Relaxed structures: amorphous Si64Ge27Y9 oxide

A learned potential made each cell by melting and quenching, and DFT then relaxed it at 0 K.

A cell of the glass, with its volume free (Ge9O68Si22Y4), relaxed in r2SCAN+rVV10:
103
Lattice="11.4878 0 0 0 11.4878 0 0 0 11.4878" pbc="T T T"
O 9.665 4.684 0.056
O 1.303 1.029 0.199
Si 7.451 9.704 0.176
Si 11.179 4.12 0.315
Ge 5.685 5.417 0.26
O 10.024 7.627 0.659
Si 3.934 3.066 0.796
O 1.548 9.746 0.794
Si 11.284 1.073 0.856
O 10.949 2.656 0.93
O 8.124 2.757 0.947
O 6.031 9.495 0.906
O 2.638 4.004 0.952
Si 4.979 8.285 1.082
O 5.216 4.011 1.177
Si 1.988 5.459 1.162
O 0.404 5.176 1.343
O 5.773 6.85 1.257
O 8.59 9.7 1.358
O 3.855 1.771 1.736
Si 9.385 8.397 1.976
O 11.195 0.358 2.271
O 2.667 6.174 2.441
O 4.042 8.49 2.382
Ge 8.689 3.165 2.549
O 7.805 4.681 2.782
O 8.245 7.501 2.8
Y 0.938 10.202 2.831
O 10.333 3.649 3.038
O 10.577 8.668 3.004
Ge 3.187 1.396 3.295
Si 3.144 7.489 3.289
O 2.624 11.316 3.511
O 1.952 2.622 3.703
Ge 8.269 6.056 3.743
O 8.435 1.936 3.792
O 1.8 8.188 3.841
O 10.034 5.941 4.242
O 4.524 1.865 4.319
Si 10.602 4.414 4.416
O 4.155 6.997 4.477
Y 11.398 7.781 4.877
Si 1.949 3.499 5.033
O 0.613 4.487 5
O 3.21 4.489 5.137
Si 9.268 2.057 5.195
O 11.416 9.909 5.191
O 10.56 1.091 5.333
O 6.394 3.413 5.33
O 7.423 5.903 5.253
O 9.679 3.606 5.492
Si 5.438 2.1 5.576
Ge 3.79 5.977 5.829
O 6.17 0.653 5.889
O 8.591 10.733 5.89
Ge 10.368 10.961 6.003
Si 6.641 4.791 6.175
O 1.935 2.568 6.403
O 8.331 1.754 6.506
O 2.395 6.846 6.54
Si 7.56 0.295 6.595
O 5.264 5.538 6.66
O 10.308 7.294 6.72
O 4.625 2.516 6.906
Si 3.183 2.745 7.549
O 7.511 4.352 7.499
O 10.727 10.87 7.771
O 10.146 4.817 7.857
O 0.954 8.696 7.868
Si 10.448 6.418 8.019
Si 1.783 7.288 7.98
Ge 8.927 3.544 8.137
O 2.774 4.167 8.142
O 10.227 2.33 8.216
O 7.537 11.463 8.186
Y 0.646 3.773 8.431
O 0.598 6.201 8.351
O 2.977 1.562 8.654
Si 0.142 9.825 8.726
O 2.946 7.354 9.047
O 5.683 9.6 9.01
Si 6.328 10.951 9.306
O 5.502 0.873 9.37
O 9.631 6.736 9.368
Y 9.355 0.657 9.492
O 1.171 10.719 9.532
O 10.45 9.288 9.719
O 8.392 3.005 9.809
Si 4.003 1.189 9.893
O 0.463 4.013 10.419
O 4.579 5.755 10.436
Si 3.454 6.928 10.507
Ge 9.524 8.01 10.521
O 7.856 8.461 10.675
O 7.426 11.023 10.656
O 3.54 11.363 10.7
O 4.098 2.542 10.771
O 7.202 5.005 11.034
Ge 1.901 10.956 11.138
O 10.274 0.444 11.245
Si 8.313 3.869 11.224
O 4.06 8.217 11.249
O 2.178 6.389 11.341

A cell of the glass, with its volume free (Ge10O67Si22Y2), relaxed in r2SCAN+rVV10:
101
Lattice="11.2203 0 0 0 11.2203 0 0 0 11.2203" pbc="T T T"
O 8.881 1.212 0.236
Y 5.425 4.489 0.184
O 5.905 8.725 0.232
O 6.256 0.218 0.547
O 9.662 3.686 0.458
O 9.548 6.861 0.467
O 10.817 10.836 0.453
O 7.321 5.287 0.623
O 8.277 9.844 0.615
Si 8.408 2.687 0.692
O 0.812 2.234 0.751
O 0.947 5.019 0.766
O 2.515 7.137 0.944
Si 6.686 9.922 0.988
Si 9.296 11.053 0.968
Ge 0.015 3.678 1.348
Si 8.394 6.16 1.394
O 4.314 5.399 1.731
Si 3.521 6.702 2.176
O 7.775 7.409 2.247
O 8.031 2.756 2.266
O 9.09 0.121 2.543
O 6.32 9.85 2.556
O 8.957 5.209 2.654
O 4.515 7.916 2.662
O 0.028 3.588 3.057
Si 8.136 3.981 3.336
O 1.68 8.957 3.444
O 2.685 0.661 3.51
O 2.545 6.477 3.475
Si 5.473 8.86 3.532
O 6.574 4.376 3.608
O 9.469 9.049 3.762
Ge 8.175 7.862 3.876
Si 9.691 10.65 3.863
O 0.004 11.149 3.856
O 4.369 2.809 4.061
Ge 1.613 10.586 4.078
Si 1.705 7.552 4.309
O 0.218 6.913 4.545
O 6.591 8.184 4.512
Si 3.413 1.617 4.617
O 4.613 9.74 4.582
Si 5.503 3.831 4.705
O 8.81 3.502 4.78
Y 0.395 3.872 5.141
O 8.85 6.766 5.05
O 8.961 11.165 5.195
O 4.75 5.113 5.34
O 4.308 0.779 5.644
O 2.206 2.184 5.624
Si 10.313 6.978 5.714
O 6.437 3.008 5.775
O 2.292 7.893 5.785
O 1.853 10.477 5.797
O 2.102 4.889 5.852
Si 4.753 10.496 6.013
Si 8 3.102 6.196
Si 3.562 5.004 6.466
O 10.55 5.579 6.555
O 10.382 8.293 6.625
Si 2.359 9.223 6.71
O 6.173 10.737 6.704
Si 9.191 0.265 6.762
O 10.933 2.681 6.835
O 8.5 1.73 6.899
O 3.895 9.595 7.073
O 3.991 3.592 7.237
O 10.695 11.004 7.225
Ge 2.785 2.367 7.336
O 8.186 4.294 7.288
O 3.663 6.155 7.589
O 8.404 10.513 7.8
Ge 10.892 9.382 7.918
Ge 9.578 5.07 7.98
O 1.416 9.152 8.021
O 3.408 0.908 8.065
Si 6.846 10.583 8.16
Si 0.038 2.731 8.401
O 1.66 2.876 8.568
O 6.414 9.177 8.812
O 9.191 6.479 8.901
O 10.56 4.082 9.008
O 6.597 0.653 9.147
Si 3.974 6.179 9.172
O 10.819 1.5 9.392
O 10.175 8.95 9.462
O 5.34 5.484 9.586
O 3.923 7.765 9.554
Ge 3.444 0.67 9.789
Ge 5.094 8.939 9.924
O 2.806 5.482 10.109
Ge 10.178 7.294 10.12
O 4.31 10.455 10.112
O 0.658 6.942 10.189
O 1.945 0.277 10.51
O 4.607 1.887 10.48
Si 6.15 1.281 10.568
Ge 0.398 0.971 10.866
O 6.968 2.677 11.02
Si 1.716 6.147 11.135

A cell of the glass, with its volume free (Ge9O68Si22Y4), relaxed in r2SCAN+rVV10:
103
Lattice="11.3299 0 0 0 11.3299 0 0 0 11.3299" pbc="T T T"
O 10.01 6.427 0.001
Si 6.134 7.548 0.052
O 1.726 11.134 0.091
Si 3.335 0.243 0.189
Si 2.35 5.67 0.297
O 9.673 9.064 0.286
Y 1.849 8.615 0.384
O 0.565 2.101 0.576
Si 0.253 3.681 0.563
Si 9.069 7.591 0.575
O 3.861 10.02 0.594
Si 0.359 0.515 0.692
Si 8.655 3.701 0.873
Si 6.006 4.701 0.905
O 3.009 6.934 1.022
O 1.397 4.655 1.191
O 3.588 1.278 1.342
O 10.18 3.941 1.335
O 7.596 4.871 1.28
O 5.839 8.217 1.503
O 8.17 2.375 1.687
O 0.453 8.519 1.939
Ge 4.714 9.434 2.026
O 8.764 7.464 2.138
O 0.154 11.205 2.157
O 5.118 4.766 2.263
O 5.496 10.711 2.878
O 3.37 8.866 2.972
Ge 11.157 9.695 3.023
O 1.063 2.063 3.31
Si 8.352 2.084 3.276
Y 3.079 1.865 3.465
Si 8.436 6.66 3.495
O 9.478 9.951 3.506
O 9.807 1.481 3.562
O 7.001 5.969 3.562
O 7.174 1.101 3.692
O 9.642 5.605 3.695
Si 5.507 5.422 3.761
O 8.168 3.409 4.196
O 4.65 6.737 4.195
Si 6.29 11.225 4.202
Si 11.179 1.923 4.313
O 2.759 0.051 4.542
Ge 3.64 8.088 4.539
O 0.459 9.385 4.647
O 5.348 4.252 4.825
O 8.417 7.645 4.764
O 10.968 3.422 4.935
Ge 9.489 4.324 4.861
Ge 8.687 9.326 4.932
O 7.088 10.036 4.9
O 2.192 7.458 5.215
O 5.182 0.549 5.253
O 2.947 2.83 5.488
O 11.312 0.932 5.609
O 4.201 9.392 5.611
Si 0.83 8.204 5.679
Si 3.8 10.99 5.659
O 11.03 7.062 5.81
Y 5.266 2.982 6.477
O 9.453 4.91 6.518
O 9.275 9.448 6.585
O 7.262 2.262 6.658
Ge 2.081 3.461 6.873
Ge 10.951 5.736 6.943
O 1.215 5.014 6.956
O 3.468 0.208 7.197
Si 11.197 1.2 7.21
O 1.028 8.804 7.175
O 7.556 11.145 7.47
O 9.655 1.487 7.65
O 0.903 2.379 7.623
Si 8.013 1.354 7.714
O 3.552 3.798 7.792
Si 8.244 9.745 7.824
O 4.846 7.177 7.991
O 0.355 11.205 8.033
O 7.163 8.568 8.067
O 5.035 9.949 8.349
Si 0.981 9.79 8.421
O 10.608 6.398 8.538
O 6.181 4.052 8.582
Si 5.609 8.447 8.561
Si 3.744 10.827 8.654
O 2.493 9.839 9.026
Y 4.466 5.318 9.053
O 7.414 1.604 9.24
O 9.093 9.966 9.182
Ge 6.992 3.175 9.848
O 0.191 9.237 9.776
O 3.859 0.476 9.965
Ge 11.103 5.879 10.102
O 5.428 8.342 10.2
O 0.047 4.17 10.331
Si 10.139 9.955 10.371
O 8.546 3.609 10.581
O 1.301 6.618 10.616
O 3.239 4.795 10.668
O 10.515 0.073 10.979
O 7.699 7.534 11.073
O 5.881 3.394 11.259
O 5.645 5.989 11.269

A cell of the glass, with its volume free (Ge9O65Si22Y2), relaxed in r2SCAN+rVV10:
98
Lattice="11.2408 0 0 0 11.2408 0 0 0 11.2408" pbc="T T T"
O 8.402 8.072 0.008
O 10.922 10.116 0.003
O 6.532 3.843 0.24
Y 8.399 10.862 0.248
O 4.035 7.579 0.276
O 1.776 8.803 0.337
Si 3.386 9.045 0.251
Si 5.585 5.108 0.552
O 2.39 5.595 0.605
O 2.792 2.633 0.683
Si 10.108 4.49 0.877
O 6.544 6.404 0.857
O 10.489 1.115 0.973
O 7.379 1.246 1.046
Si 7.295 7.761 1.167
O 6.511 9.23 1.185
Ge 7.39 2.912 1.449
O 3.975 9.873 1.523
Si 11.119 10.921 1.479
O 9.024 3.538 1.579
O 4.585 4.896 1.805
O 11.069 5.218 1.983
Si 2.981 5.143 2.105
O 9.744 10.247 2.191
Si 5.312 9.426 2.336
O 1.202 11.2 2.25
Y 2.41 1.88 2.612
O 8.073 7.76 2.585
O 6.657 3.456 2.935
O 2.258 3.989 2.922
O 10.725 7.792 3.012
O 5.178 7.956 2.992
O 2.967 6.48 3.075
Ge 9.336 8.819 3.17
Ge 10.658 6.08 3.431
O 5.821 10.471 3.428
O 4.105 1.224 3.622
O 9.117 5.363 3.885
Si 4.034 7.299 3.958
Si 5.316 0.485 4.334
Si 6.539 3.058 4.486
O 6.592 1.452 4.582
O 3.288 8.594 4.578
O 8.742 9.494 4.632
O 0.173 6.071 5.025
O 4.775 6.46 5.125
O 5.22 3.698 5.19
O 7.765 3.645 5.347
Si 9.059 4.567 5.297
O 0.739 8.692 5.409
O 10.339 3.596 5.559
O 2.179 10.746 5.615
Si 2.261 9.127 5.69
O 4.88 0.008 5.842
Ge 4.977 5.107 6.193
Ge 11.165 7.371 6.206
Ge 8.351 9.004 6.262
O 2.919 2.18 6.356
Ge 3.327 0.489 6.465
O 9.016 5.665 6.502
O 7.149 7.774 6.597
O 9.799 8.244 6.905
O 7.669 10.448 6.903
Si 10.734 3.141 7.056
O 3.486 4.871 7.078
O 2.756 8.475 7.126
O 10.447 1.523 7.327
O 6.257 5.339 7.4
Ge 7.7 6.336 7.448
Ge 2.619 3.436 7.55
O 0.91 3.734 7.472
O 0.774 6.816 7.62
O 3.121 0.003 8.11
O 7.765 1.402 8.206
O 9.528 3.535 8.16
Si 1.886 7.783 8.315
Si 7.247 11.083 8.335
Si 9.259 1.93 8.421
O 5.665 11.097 8.667
O 8.417 6.691 9.011
O 1.151 9.035 9.085
O 2.965 3.126 9.22
Si 4.188 11.043 9.298
O 2.655 6.837 9.389
O 8.008 10.359 9.531
O 9.707 1.509 9.934
O 3.873 9.668 10.082
O 1.154 1.467 10.261
O 3.877 0.965 10.357
Si 9.252 6.965 10.367
O 10.739 7.621 10.373
Si 2.702 2.088 10.45
O 4.673 5.379 10.462
Si 0.508 8.876 10.558
Si 3.364 6.3 10.748
Si 10.979 1.946 10.876
O 11.037 3.524 11.19
O 9.372 5.588 11.19

A cell of the glass, with its volume free (Ge9O66Si21Y4), relaxed in r2SCAN+rVV10:
100
Lattice="11.6602 0 0 0 11.6602 0 0 0 11.6602" pbc="T T T"
Si 7.464 6.197 0.035
O 6.816 7.686 0.084
O 6.292 5.002 0.181
O 2.092 7.875 0.169
O 9.01 9.732 0.2
Si 4.761 10.368 0.233
O 9.336 1.44 0.391
O 4.173 6.373 0.534
O 6.354 10.457 0.486
O 1.982 4.589 0.722
O 10.854 4.73 0.77
Si 2.323 0.198 0.944
O 4.27 9.008 0.948
O 3.952 11.601 0.877
O 6.833 1.835 1.067
Si 3.407 7.675 1.098
Si 5.054 5.248 1.247
O 2.137 1.759 1.298
O 4.349 3.77 1.435
O 8.312 6.112 1.414
Si 8.247 1.386 1.642
Ge 2.603 3.34 1.763
Si 9.171 10.177 1.795
O 1.658 10.945 2.12
O 10.734 10.278 2.197
O 8.395 11.519 2.172
Ge 10.893 5.485 2.373
O 5.64 5.83 2.6
O 3.076 7.324 2.642
O 8.339 9.015 2.584
O 10.321 7.117 2.702
Ge 8.605 7.316 2.694
O 0.888 5.844 2.815
O 8.779 2.295 2.856
Si 0.52 10.115 2.898
O 0.871 8.545 2.99
Si 1.629 7.178 3.348
O 2.015 3.313 3.399
O 10.011 4.512 3.491
O 7.322 4.232 3.836
Si 8.789 3.487 3.924
Si 6.559 5.636 3.917
O 7.625 6.846 4.044
O 0.527 10.595 4.465
Si 1.965 3.436 5.026
O 1.845 6.968 4.958
O 5.486 5.823 5.112
O 3.433 4.068 5.33
O 9.111 3.119 5.428
O 2.912 9.58 5.512
O 0.755 4.255 5.643
Si 1.394 10.027 5.709
O 1.862 1.945 5.759
Si 4.648 4.811 6.034
O 10.634 6.401 6.088
Ge 0.533 7.004 6.185
O 0.687 8.763 6.521
O 5.656 3.752 6.633
Y 10.456 4.26 6.589
O 1.437 11.225 6.846
Si 1.165 1.173 6.976
Y 3.323 8.149 7.01
O 11.213 1.42 7.173
O 4.004 5.821 7.178
O 1.574 6.396 7.539
O 7.22 1.994 7.561
O 8.863 0.041 7.862
Si 6.632 3.467 7.88
O 7.899 4.523 7.899
O 4.895 9.043 8.002
O 2.491 3.864 8.232
Si 2.735 5.431 8.169
Si 10.346 0.539 8.334
O 6.14 11.37 8.268
Si 7.447 0.647 8.383
O 1.854 1.324 8.488
O 10.437 4.643 8.765
O 11.217 10.992 8.864
Si 5.657 9.999 9.01
O 2.048 8.586 9.096
O 5.853 3.539 9.255
Y 1.562 10.727 9.3
Ge 8.862 4.697 9.392
O 10.086 1.655 9.493
Ge 2.255 2.706 9.571
O 3.107 6.098 9.598
O 7.052 9.406 9.638
O 7.582 1.045 10.002
Ge 1.895 7.25 10.207
O 4.582 10.355 10.245
O 0.758 3.24 10.341
O 8.305 6.069 10.335
O 0.507 6.193 10.425
Si 8.918 1.872 10.572
O 3.58 2.331 10.554
O 8.44 3.425 10.565
Y 5.661 2.669 11.153
O 1.673 11.468 11.21
Ge 0.568 4.679 11.33
Ge 7.396 9.298 11.338

A cell of the glass, with its volume free (Ge9O65Si22Y2), relaxed in r2SCAN+rVV10:
98
Lattice="11.1775 0 0 0 11.1775 0 0 0 11.1775" pbc="T T T"
Ge 0.991 9.741 0.197
Ge 4.06 9.756 0.357
Si 8.928 1.738 0.506
O 7.749 2.839 0.495
O 6.061 4.918 0.625
Ge 7.755 4.559 0.69
Si 2.945 2.856 1.017
O 4.051 1.638 1.116
O 10.307 2.346 1.068
O 5.316 10.818 1.142
Ge 7.151 10.533 1.395
O 8.457 0.517 1.469
O 3.308 8.719 1.502
O 3.697 4.185 1.598
O 0.657 9.228 1.813
Si 5.04 5.013 1.895
O 1.657 2.512 1.977
O 4.65 6.567 2.002
O 7.428 9.037 2.241
Si 0.088 2.684 2.338
O 8.326 5.025 2.255
O 10.014 7.306 2.267
Si 4.79 0.896 2.398
O 11.021 4.298 2.626
Si 3.917 7.797 2.675
Ge 9.845 5.615 2.829
Si 10.737 8.664 2.877
O 6.376 0.45 3.071
O 3.754 10.998 3.055
O 5.811 4.66 3.303
O 4.687 2.211 3.405
O 10 10.039 3.385
O 10.917 1.52 3.471
O 2.648 7.395 3.567
O 4.96 8.652 3.559
Ge 6.685 8.647 3.788
Si 10.16 0.274 4.23
O 7.219 7.06 4.237
O 0.234 8.034 4.216
O 8.645 0.79 4.528
O 9.534 5.632 4.538
O 1.962 9.876 4.494
Si 3.227 10.866 4.55
Si 7.095 0.326 4.636
O 2.646 3.656 4.613
Si 1.774 8.269 4.587
Si 3.812 2.544 4.685
Ge 6.102 5.755 4.652
O 7.09 9.891 4.928
O 2.975 1.191 5.085
O 0.273 3.966 5.403
O 4.644 6.242 5.386
O 10.941 11.094 5.641
O 4.172 10.228 5.715
O 6.323 1.092 5.799
Si 10.323 5.037 5.788
O 4.749 3.136 5.873
Si 1.76 3.789 5.97
O 6.796 4.974 6.121
O 2.08 7.788 6.087
O 11.105 6.265 6.497
O 2.33 5.215 6.68
O 9.32 4.252 6.76
Si 1.449 6.566 6.914
Ge 5.628 2.166 7.123
O 1.879 2.752 7.154
Si 3.776 10.585 7.235
Ge 0.455 10.675 7.178
Si 7.803 4.366 7.254
Y 4.607 5.242 7.292
O 2.185 11.038 7.435
O 7.195 2.913 7.626
O 4.584 0.724 7.802
O 0.147 9.045 7.781
O 3.959 9.313 8.166
O 4.679 3.198 8.346
O 10.914 0.554 8.368
O 7.825 5.502 8.432
O 1.489 6.922 8.475
O 5.007 6.905 8.5
O 6.553 9.177 8.521
Y 2.891 2.035 8.842
Si 0.24 7.87 8.93
Si 5.123 8.434 8.874
O 10.108 6.913 8.981
O 9.106 9.944 9.12
Si 8.69 6.35 9.527
Si 9.999 0.046 9.612
Si 7.731 9.229 9.641
O 9.093 1.265 10.138
O 7.933 7.673 10.057
O 0.65 8.351 10.402
O 4.886 8.689 10.477
O 2.485 2.963 10.672
O 8.877 5.326 10.77
O 7.29 10.106 10.89
O 10.97 10.898 10.882
O 2.556 10.52 10.952
